Relaxed structures from a DFT study of PCl3 adsorbed on α-quartz SiO2(0001) with 9.7 geminal silanols per nm²

They can include metastable forms and reference structures, such as a clean host or a free molecule. Learned potentials proposed many of the starting structures, and made any amorphous part.

A slab (Cl3H28O84PSi35), relaxed in r2SCAN+rVV10 with the first 56 atoms held:
151
Lattice="12.8783 0 0 -6.4392 11.153 0 0 0 30" pbc="T T F"
O 4.898 0.035 5
H 0.004 0.703 5.009
O 0.299 1.628 5
H 8.283 2.296 5.009
O 8.578 3.221 5
H 3.683 3.89 5.009
O 3.978 4.815 5
H -0.916 5.483 5.009
O -0.621 6.408 5
H 7.363 7.076 5.009
O 7.658 8.001 5
H 2.764 8.669 5.009
O 3.058 9.595 5
H -1.836 10.263 5.009
H 6.634 0.006 5.192
H 2.035 1.599 5.192
H 10.314 3.192 5.192
H 5.714 4.786 5.192
H 1.115 6.379 5.192
H -3.485 7.972 5.192
H 4.794 9.565 5.192
O 7.541 0.274 5.441
O 2.942 1.867 5.441
O -1.658 3.46 5.441
O 6.621 5.053 5.441
O 2.022 6.647 5.441
O -2.578 8.24 5.441
O 5.701 9.833 5.441
Si 4.106 0.968 6.098
Si -0.493 2.562 6.098
Si 7.786 4.155 6.098
Si 3.187 5.748 6.098
Si -1.413 7.341 6.098
Si 6.866 8.935 6.098
Si 2.267 10.528 6.098
O 9.677 0.513 6.697
O 5.077 2.107 6.697
O 0.478 3.7 6.697
O 8.757 5.293 6.697
O 4.157 6.887 6.697
O -0.442 8.48 6.697
O -5.042 10.073 6.697
O -0.869 1.538 7.291
O 7.41 3.131 7.291
O 2.81 4.724 7.291
O -1.789 6.317 7.291
O 6.49 7.911 7.291
O 1.891 9.504 7.291
O -2.709 11.097 7.291
Si 10.744 0.739 7.89
Si 6.144 2.333 7.89
Si 1.545 3.926 7.89
Si -3.054 5.519 7.89
Si 5.224 7.113 7.89
Si 0.625 8.706 7.89
Si -3.974 10.299 7.89
O 6.619 0.914 8.485
O 2.018 2.507 8.486
O 10.296 4.098 8.483
O 5.697 5.694 8.486
O 1.097 7.285 8.482
O -3.502 8.879 8.486
O 4.778 10.472 8.484
O 10.066 1.573 9.096
O 5.465 3.168 9.095
O 0.866 4.762 9.095
O 9.147 6.352 9.096
O 4.544 7.947 9.095
O -0.051 9.541 9.096
O -4.653 11.135 9.095
Si 1.748 1.476 9.7
Si 10.025 3.068 9.697
Si 5.426 4.662 9.7
Si 0.827 6.256 9.698
Si -3.773 7.847 9.698
Si 4.506 9.442 9.698
Si -0.09 11.036 9.699
O 4.896 0.093 10.372
O 0.296 1.686 10.376
O 8.572 3.276 10.372
O 3.974 4.872 10.375
O -0.624 6.468 10.376
O 7.649 8.05 10.368
O 3.054 9.652 10.373
O 7.49 0.121 10.82
O 2.891 1.712 10.819
O -1.712 3.307 10.817
O 6.568 4.897 10.82
O 1.972 6.498 10.815
O -2.634 8.084 10.821
O 5.648 9.678 10.817
Si 4.188 1.03 11.485
Si -0.411 2.631 11.483
Si 7.867 4.215 11.485
Si 3.269 5.817 11.483
Si -1.333 7.406 11.486
Si 6.947 8.994 11.478
Si 2.349 10.592 11.485
O 9.86 0.532 11.991
O 5.257 2.122 11.996
O 0.655 3.731 11.983
O 8.938 5.309 11.988
O 4.34 6.91 11.986
O -0.268 8.505 11.993
O -4.854 10.085 11.974
O 3.738 0.19 12.791
O -0.859 1.804 12.798
O 7.42 3.385 12.797
O 2.815 4.994 12.797
O -1.781 6.575 12.798
O 6.501 8.172 12.796
O 1.9 9.761 12.797
Si 10.772 0.894 13.283
Si 6.168 2.485 13.288
Si 1.57 4.08 13.277
Si -3.031 5.668 13.283
Si 5.251 7.266 13.281
Si 0.648 8.858 13.284
Si -3.95 10.438 13.273
O 6.903 1.238 14.01
O 2.322 2.824 13.965
O -2.29 4.42 13.997
O 5.99 6.017 13.994
O 1.386 7.605 13.993
O -3.221 9.193 14.002
O 5.081 10.798 13.991
H 6.499 0.365 14.191
H 1.896 1.976 14.194
H 10.18 3.552 14.188
H 5.582 5.147 14.182
H 0.976 6.739 14.187
H -3.629 8.321 14.179
H 4.672 9.929 14.18
H -5.852 11.139 14.244
O 1.544 0.174 14.275
H 8.893 1.59 14.291
O 9.847 1.787 14.294
H 4.301 3.184 14.313
O 5.251 3.397 14.289
H -0.309 4.768 14.289
O 0.645 4.963 14.298
H 7.967 6.369 14.282
O 8.921 6.566 14.289
H 3.376 7.972 14.287
O 4.329 8.169 14.287
H -1.219 9.576 14.307
O -0.264 9.762 14.297
Cl 4.128 0.779 16.299
P 2.396 0.054 17.174
Cl 1.225 1.75 17.159
Cl 2.982 0.043 19.146

A slab (Cl3H28O84PSi35), relaxed in r2SCAN+rVV10 with the first 56 atoms held:
151
Lattice="12.8783 0 0 -6.4392 11.153 0 0 0 30" pbc="T T F"
O 4.898 0.035 5
H 0.004 0.703 5.009
O 0.299 1.628 5
H 8.283 2.296 5.009
O 8.578 3.221 5
H 3.683 3.89 5.009
O 3.978 4.815 5
H -0.916 5.483 5.009
O -0.621 6.408 5
H 7.363 7.076 5.009
O 7.658 8.001 5
H 2.764 8.669 5.009
O 3.058 9.595 5
H -1.836 10.263 5.009
H 6.634 0.006 5.192
H 2.035 1.599 5.192
H 10.314 3.192 5.192
H 5.714 4.786 5.192
H 1.115 6.379 5.192
H -3.485 7.972 5.192
H 4.794 9.565 5.192
O 7.541 0.274 5.441
O 2.942 1.867 5.441
O -1.658 3.46 5.441
O 6.621 5.053 5.441
O 2.022 6.647 5.441
O -2.578 8.24 5.441
O 5.701 9.833 5.441
Si 4.106 0.968 6.098
Si -0.493 2.562 6.098
Si 7.786 4.155 6.098
Si 3.187 5.748 6.098
Si -1.413 7.341 6.098
Si 6.866 8.935 6.098
Si 2.267 10.528 6.098
O 9.677 0.513 6.697
O 5.077 2.107 6.697
O 0.478 3.7 6.697
O 8.757 5.293 6.697
O 4.157 6.887 6.697
O -0.442 8.48 6.697
O -5.042 10.073 6.697
O -0.869 1.538 7.291
O 7.41 3.131 7.291
O 2.81 4.724 7.291
O -1.789 6.317 7.291
O 6.49 7.911 7.291
O 1.891 9.504 7.291
O -2.709 11.097 7.291
Si 10.744 0.739 7.89
Si 6.144 2.333 7.89
Si 1.545 3.926 7.89
Si -3.054 5.519 7.89
Si 5.224 7.113 7.89
Si 0.625 8.706 7.89
Si -3.974 10.299 7.89
O 6.624 0.914 8.483
O 2.016 2.504 8.48
O 10.295 4.1 8.488
O 5.698 5.693 8.483
O 1.098 7.285 8.483
O -3.5 8.88 8.486
O 4.777 10.473 8.489
O 10.063 1.574 9.094
O 5.466 3.167 9.096
O 0.867 4.76 9.096
O 9.145 6.355 9.095
O 4.546 7.947 9.095
O -0.052 9.542 9.095
O -4.654 11.133 9.095
Si 1.744 1.475 9.695
Si 10.022 3.067 9.701
Si 5.427 4.662 9.698
Si 0.827 6.255 9.698
Si -3.771 7.849 9.7
Si 4.506 9.441 9.702
Si -0.088 11.037 9.697
O 4.897 0.1 10.364
O 0.291 1.685 10.37
O 8.57 3.276 10.378
O 3.974 4.872 10.37
O -0.626 6.463 10.371
O 7.656 8.06 10.378
O 3.053 9.647 10.377
O 7.491 0.118 10.82
O 2.886 1.716 10.813
O -1.716 3.302 10.822
O 6.568 4.902 10.818
O 1.969 6.493 10.818
O -2.629 8.084 10.82
O 5.646 9.674 10.824
Si 4.187 1.037 11.474
Si -0.413 2.625 11.483
Si 7.864 4.219 11.488
Si 3.268 5.813 11.481
Si -1.331 7.402 11.484
Si 6.946 8.996 11.49
Si 2.348 10.588 11.489
O 9.862 0.526 11.993
O 5.249 2.138 11.982
O 0.653 3.725 11.982
O 8.936 5.311 11.994
O 4.338 6.906 11.987
O -0.26 8.495 11.989
O -4.871 10.096 12
O 3.744 0.196 12.779
O -0.854 1.792 12.797
O 7.409 3.394 12.801
O 2.82 4.982 12.793
O -1.776 6.569 12.796
O 6.501 8.159 12.8
O 1.897 9.759 12.801
Si 10.777 0.884 13.285
Si 6.167 2.472 13.277
Si 1.573 4.07 13.273
Si -3.025 5.664 13.284
Si 5.248 7.256 13.283
Si 0.65 8.848 13.285
Si -3.935 10.441 13.278
O 6.926 1.211 13.949
O 2.327 2.81 13.953
O -2.284 4.412 13.991
O 5.986 6 13.99
O 1.396 7.597 13.99
O -3.181 9.184 13.963
O 5.08 10.787 13.995
H 6.508 0.354 14.164
H 1.912 1.956 14.18
H 10.185 3.545 14.184
H 5.571 5.142 14.2
H 0.985 6.733 14.19
H -3.594 8.326 14.185
H 4.668 9.922 14.189
O 1.599 0.173 14.318
H 8.899 1.583 14.285
O 9.852 1.781 14.294
H 4.283 3.161 14.272
O 5.241 3.335 14.316
H -0.299 4.759 14.293
O 0.655 4.952 14.3
H 7.982 6.368 14.297
O 8.936 6.563 14.298
H 3.374 7.958 14.289
O 4.327 8.153 14.294
H -1.237 9.54 14.264
O -0.282 9.734 14.298
H -5.795 11.133 14.324
P 4.305 0.662 16.412
Cl 3.142 2.123 17.265
Cl 6.091 0.984 17.371
Cl -2.808 10.15 17.404

A slab (Cl3H28O84PSi35), relaxed in r2SCAN+rVV10 with the first 56 atoms held:
151
Lattice="12.8783 0 0 -6.4392 11.153 0 0 0 30" pbc="T T F"
O 4.898 0.035 5
H 0.004 0.703 5.009
O 0.299 1.628 5
H 8.283 2.296 5.009
O 8.578 3.221 5
H 3.683 3.89 5.009
O 3.978 4.815 5
H -0.916 5.483 5.009
O -0.621 6.408 5
H 7.363 7.076 5.009
O 7.658 8.001 5
H 2.764 8.669 5.009
O 3.058 9.595 5
H -1.836 10.263 5.009
H 6.634 0.006 5.192
H 2.035 1.599 5.192
H 10.314 3.192 5.192
H 5.714 4.786 5.192
H 1.115 6.379 5.192
H -3.485 7.972 5.192
H 4.794 9.565 5.192
O 7.541 0.274 5.441
O 2.942 1.867 5.441
O -1.658 3.46 5.441
O 6.621 5.053 5.441
O 2.022 6.647 5.441
O -2.578 8.24 5.441
O 5.701 9.833 5.441
Si 4.106 0.968 6.098
Si -0.493 2.562 6.098
Si 7.786 4.155 6.098
Si 3.187 5.748 6.098
Si -1.413 7.341 6.098
Si 6.866 8.935 6.098
Si 2.267 10.528 6.098
O 9.677 0.513 6.697
O 5.077 2.107 6.697
O 0.478 3.7 6.697
O 8.757 5.293 6.697
O 4.157 6.887 6.697
O -0.442 8.48 6.697
O -5.042 10.073 6.697
O -0.869 1.538 7.291
O 7.41 3.131 7.291
O 2.81 4.724 7.291
O -1.789 6.317 7.291
O 6.49 7.911 7.291
O 1.891 9.504 7.291
O -2.709 11.097 7.291
Si 10.744 0.739 7.89
Si 6.144 2.333 7.89
Si 1.545 3.926 7.89
Si -3.054 5.519 7.89
Si 5.224 7.113 7.89
Si 0.625 8.706 7.89
Si -3.974 10.299 7.89
O 6.615 0.913 8.486
O 2.017 2.506 8.487
O 10.303 4.099 8.48
O 5.697 5.693 8.486
O 1.096 7.287 8.487
O -3.504 8.877 8.483
O 4.777 10.472 8.484
O 10.064 1.573 9.094
O 5.466 3.168 9.095
O 0.867 4.762 9.095
O 9.147 6.353 9.097
O 4.546 7.948 9.096
O -0.054 9.542 9.095
O -4.65 11.133 9.097
Si 1.747 1.474 9.7
Si 10.027 3.069 9.693
Si 5.425 4.662 9.699
Si 0.829 6.255 9.701
Si -3.771 7.848 9.699
Si 4.508 9.442 9.699
Si -0.093 11.035 9.701
O 4.895 0.091 10.381
O 0.292 1.676 10.372
O 8.572 3.286 10.358
O 3.973 4.87 10.374
O -0.622 6.461 10.38
O 7.656 8.054 10.379
O 3.056 9.651 10.377
O 7.49 0.12 10.818
O 2.888 1.713 10.822
O -1.713 3.301 10.817
O 6.565 4.898 10.822
O 1.973 6.494 10.819
O -2.625 8.088 10.814
O 5.652 9.68 10.816
Si 4.188 1.034 11.489
Si -0.415 2.619 11.48
Si 7.871 4.22 11.476
Si 3.267 5.808 11.487
Si -1.33 7.407 11.485
Si 6.948 8.999 11.486
Si 2.349 10.593 11.485
O 9.856 0.536 11.989
O 5.257 2.129 11.995
O 0.659 3.713 11.977
O 8.937 5.318 11.98
O 4.339 6.897 11.998
O -0.259 8.501 11.99
O -4.859 10.094 11.988
O 3.734 0.21 12.804
O -0.861 1.796 12.798
O 7.438 3.377 12.784
O 2.81 4.974 12.793
O -1.788 6.585 12.8
O 6.493 8.177 12.8
O 1.899 9.766 12.799
Si 10.766 0.892 13.284
Si 6.184 2.483 13.278
Si 1.55 4.086 13.279
Si -3.039 5.678 13.279
Si 5.251 7.262 13.289
Si 0.651 8.859 13.285
Si -3.956 10.457 13.285
O 6.914 1.228 13.991
O 2.261 2.842 14.034
O -2.295 4.427 13.989
O 6.006 6.021 14
O 1.391 7.611 13.998
O -3.221 9.209 14.005
O 5.067 10.794 13.995
H 6.503 0.361 14.179
H 1.865 1.957 14.175
H 10.176 3.559 14.18
H -0.347 4.798 14.238
H 5.604 5.15 14.198
H 0.981 6.743 14.186
H -3.629 8.34 14.188
H 4.657 9.927 14.187
H 0.599 0.003 14.278
O 1.552 0.208 14.282
H 8.892 1.593 14.291
O 9.846 1.791 14.293
H 4.342 3.206 14.346
O 5.29 3.405 14.288
O 0.607 4.997 14.259
H 7.958 6.375 14.28
O 8.912 6.572 14.285
H 3.369 7.956 14.293
O 4.323 8.155 14.299
H -1.228 9.562 14.288
O -0.275 9.758 14.291
Cl 3.303 5.33 16.288
P 2.181 3.774 17.069
Cl 3.618 2.304 17.188
Cl 2.088 4.365 19.035

A slab (Cl3H28O84PSi35), relaxed in r2SCAN+rVV10 with the first 56 atoms held:
151
Lattice="12.8783 0 0 -6.4392 11.153 0 0 0 30" pbc="T T F"
O 4.898 0.035 5
H 0.004 0.703 5.009
O 0.299 1.628 5
H 8.283 2.296 5.009
O 8.578 3.221 5
H 3.683 3.89 5.009
O 3.978 4.815 5
H -0.916 5.483 5.009
O -0.621 6.408 5
H 7.363 7.076 5.009
O 7.658 8.001 5
H 2.764 8.669 5.009
O 3.058 9.595 5
H -1.836 10.263 5.009
H 6.634 0.006 5.192
H 2.035 1.599 5.192
H 10.314 3.192 5.192
H 5.714 4.786 5.192
H 1.115 6.379 5.192
H -3.485 7.972 5.192
H 4.794 9.565 5.192
O 7.541 0.274 5.441
O 2.942 1.867 5.441
O -1.658 3.46 5.441
O 6.621 5.053 5.441
O 2.022 6.647 5.441
O -2.578 8.24 5.441
O 5.701 9.833 5.441
Si 4.106 0.968 6.098
Si -0.493 2.562 6.098
Si 7.786 4.155 6.098
Si 3.187 5.748 6.098
Si -1.413 7.341 6.098
Si 6.866 8.935 6.098
Si 2.267 10.528 6.098
O 9.677 0.513 6.697
O 5.077 2.107 6.697
O 0.478 3.7 6.697
O 8.757 5.293 6.697
O 4.157 6.887 6.697
O -0.442 8.48 6.697
O -5.042 10.073 6.697
O -0.869 1.538 7.291
O 7.41 3.131 7.291
O 2.81 4.724 7.291
O -1.789 6.317 7.291
O 6.49 7.911 7.291
O 1.891 9.504 7.291
O -2.709 11.097 7.291
Si 10.744 0.739 7.89
Si 6.144 2.333 7.89
Si 1.545 3.926 7.89
Si -3.054 5.519 7.89
Si 5.224 7.113 7.89
Si 0.625 8.706 7.89
Si -3.974 10.299 7.89
O 6.624 0.914 8.483
O 2.016 2.504 8.48
O 10.294 4.1 8.488
O 5.698 5.693 8.484
O 1.097 7.285 8.484
O -3.501 8.88 8.486
O 4.777 10.473 8.489
O 10.063 1.574 9.094
O 5.466 3.167 9.096
O 0.868 4.76 9.096
O 9.146 6.355 9.095
O 4.546 7.947 9.095
O -0.051 9.542 9.095
O -4.654 11.133 9.095
Si 1.744 1.475 9.696
Si 10.023 3.067 9.701
Si 5.428 4.662 9.698
Si 0.827 6.255 9.698
Si -3.77 7.849 9.7
Si 4.506 9.441 9.702
Si -0.087 11.037 9.697
O 4.898 0.099 10.365
O 0.293 1.685 10.372
O 8.572 3.275 10.38
O 3.975 4.872 10.372
O -0.625 6.462 10.373
O 7.658 8.06 10.38
O 3.054 9.646 10.379
O 7.492 0.118 10.82
O 2.888 1.717 10.813
O -1.714 3.303 10.821
O 6.57 4.901 10.818
O 1.97 6.493 10.817
O -2.627 8.085 10.819
O 5.648 9.674 10.823
Si 4.188 1.038 11.474
Si -0.412 2.625 11.484
Si 7.865 4.218 11.489
Si 3.269 5.813 11.482
Si -1.33 7.402 11.485
Si 6.946 8.996 11.491
Si 2.349 10.588 11.489
O 9.862 0.526 11.994
O 5.251 2.137 11.983
O 0.654 3.726 11.983
O 8.936 5.311 11.994
O 4.338 6.907 11.988
O -0.259 8.495 11.989
O -4.872 10.098 12.001
O 3.744 0.197 12.78
O -0.854 1.793 12.798
O 7.41 3.393 12.802
O 2.82 4.983 12.794
O -1.776 6.57 12.797
O 6.501 8.16 12.801
O 1.897 9.76 12.802
Si 10.776 0.885 13.285
Si 6.168 2.473 13.279
Si 1.574 4.071 13.274
Si -3.025 5.665 13.285
Si 5.248 7.257 13.284
Si 0.651 8.848 13.285
Si -3.935 10.442 13.279
O 6.925 1.212 13.954
O 2.327 2.811 13.955
O -2.285 4.413 13.993
O 5.986 6.002 13.99
O 1.397 7.598 13.991
O -3.181 9.185 13.963
O 5.08 10.789 13.997
H 6.507 0.355 14.169
H 1.912 1.956 14.181
H 10.184 3.546 14.185
H 5.572 5.143 14.198
H 0.986 6.734 14.191
H -3.594 8.327 14.185
H 4.668 9.923 14.19
O 1.6 0.175 14.319
H 8.898 1.583 14.286
O 9.852 1.782 14.294
H 4.284 3.163 14.275
O 5.242 3.337 14.315
H -0.299 4.76 14.294
O 0.655 4.953 14.301
H 7.982 6.37 14.296
O 8.935 6.564 14.298
H 3.373 7.959 14.291
O 4.327 8.154 14.296
H -1.238 9.539 14.262
O -0.283 9.733 14.298
H -5.794 11.134 14.325
P 4.283 0.648 16.413
Cl 3.187 2.161 17.265
Cl 6.076 0.875 17.386
Cl -2.92 10.169 17.395
